Relaxed crystal structures

Hg2OF2 (C2/m), relaxed in r2SCAN:
{"group": "C2/m", "cell": {"a": 7.282, "b": 6.77, "c": 6.824, "beta": 109.41}, "sites": [["Hg", "4e", 0.25, 0.25, 0], ["Hg", "4i", 0.2413, 0, 0.5417], ["O", "4i", 0.3118, 0, 0.8661], ["F", "4h", 0, 0.2804, 0.5], ["F", "4i", 0.1282, 0, 0.2156]]}

HgF (I4/mmm), relaxed in r2SCAN:
{"group": "I4/mmm", "cell": {"a": 3.671, "c": 10.972}, "sites": [["Hg", "4e", 0, 0, 0.1155], ["F", "4e", 0, 0, 0.3109]]}

KHg4F5 (I4/mmm), relaxed in r2SCAN:
{"group": "I4/mmm", "cell": {"a": 3.633, "c": 27.724}, "sites": [["K", "2b", 0, 0, 0.5], ["F", "2a", 0, 0, 0], ["Hg", "4e", 0, 0, 0.1035], ["Hg", "4e", 0, 0, 0.1963], ["F", "4e", 0, 0, 0.2746], ["F", "4e", 0, 0, 0.4122]]}

Cs2HgF2 (P4/nmm), relaxed in r2SCAN:
{"group": "P4/nmm", "origin": 2, "cell": {"a": 4.219, "c": 16.058}, "sites": [["Hg", "2c", 0.25, 0.25, 0.0421], ["F", "2c", 0.25, 0.25, 0.2244], ["Cs", "2c", 0.25, 0.25, 0.4074], ["F", "2c", 0.25, 0.25, 0.5978], ["Cs", "2c", 0.25, 0.25, 0.7833]]}

Rb2HgF2 (P4/nmm), relaxed in r2SCAN:
{"group": "P4/nmm", "origin": 2, "cell": {"a": 3.95, "c": 15.965}, "sites": [["Hg", "2c", 0.25, 0.25, 0.0531], ["F", "2c", 0.25, 0.25, 0.2388], ["Rb", "2c", 0.25, 0.25, 0.4125], ["F", "2c", 0.25, 0.25, 0.5908], ["Rb", "2c", 0.25, 0.25, 0.767]]}

K2HgF2 (P4/nmm), relaxed in r2SCAN:
{"group": "P4/nmm", "origin": 2, "cell": {"a": 3.719, "c": 16.021}, "sites": [["Hg", "2c", 0.25, 0.25, 0.064], ["F", "2c", 0.25, 0.25, 0.2532], ["K", "2c", 0.25, 0.25, 0.4174], ["F", "2c", 0.25, 0.25, 0.5846], ["K", "2c", 0.25, 0.25, 0.7507]]}

CsRb3Hg2F4 (P4mm), relaxed in r2SCAN:
{"group": "P4mm", "cell": {"a": 4.024, "c": 16.017}, "sites": [["Hg", "1a", 0, 0, 0.0508], ["F", "1a", 0, 0, 0.2282], ["Rb", "1a", 0, 0, 0.4035], ["F", "1a", 0, 0, 0.5767], ["Cs", "1a", 0, 0, 0.7674], ["Hg", "1b", 0.5, 0.5, 0.9516], ["F", "1b", 0.5, 0.5, 0.7481], ["Rb", "1b", 0.5, 0.5, 0.5771], ["F", "1b", 0.5, 0.5, 0.3977], ["Rb", "1b", 0.5, 0.5, 0.2263]]}
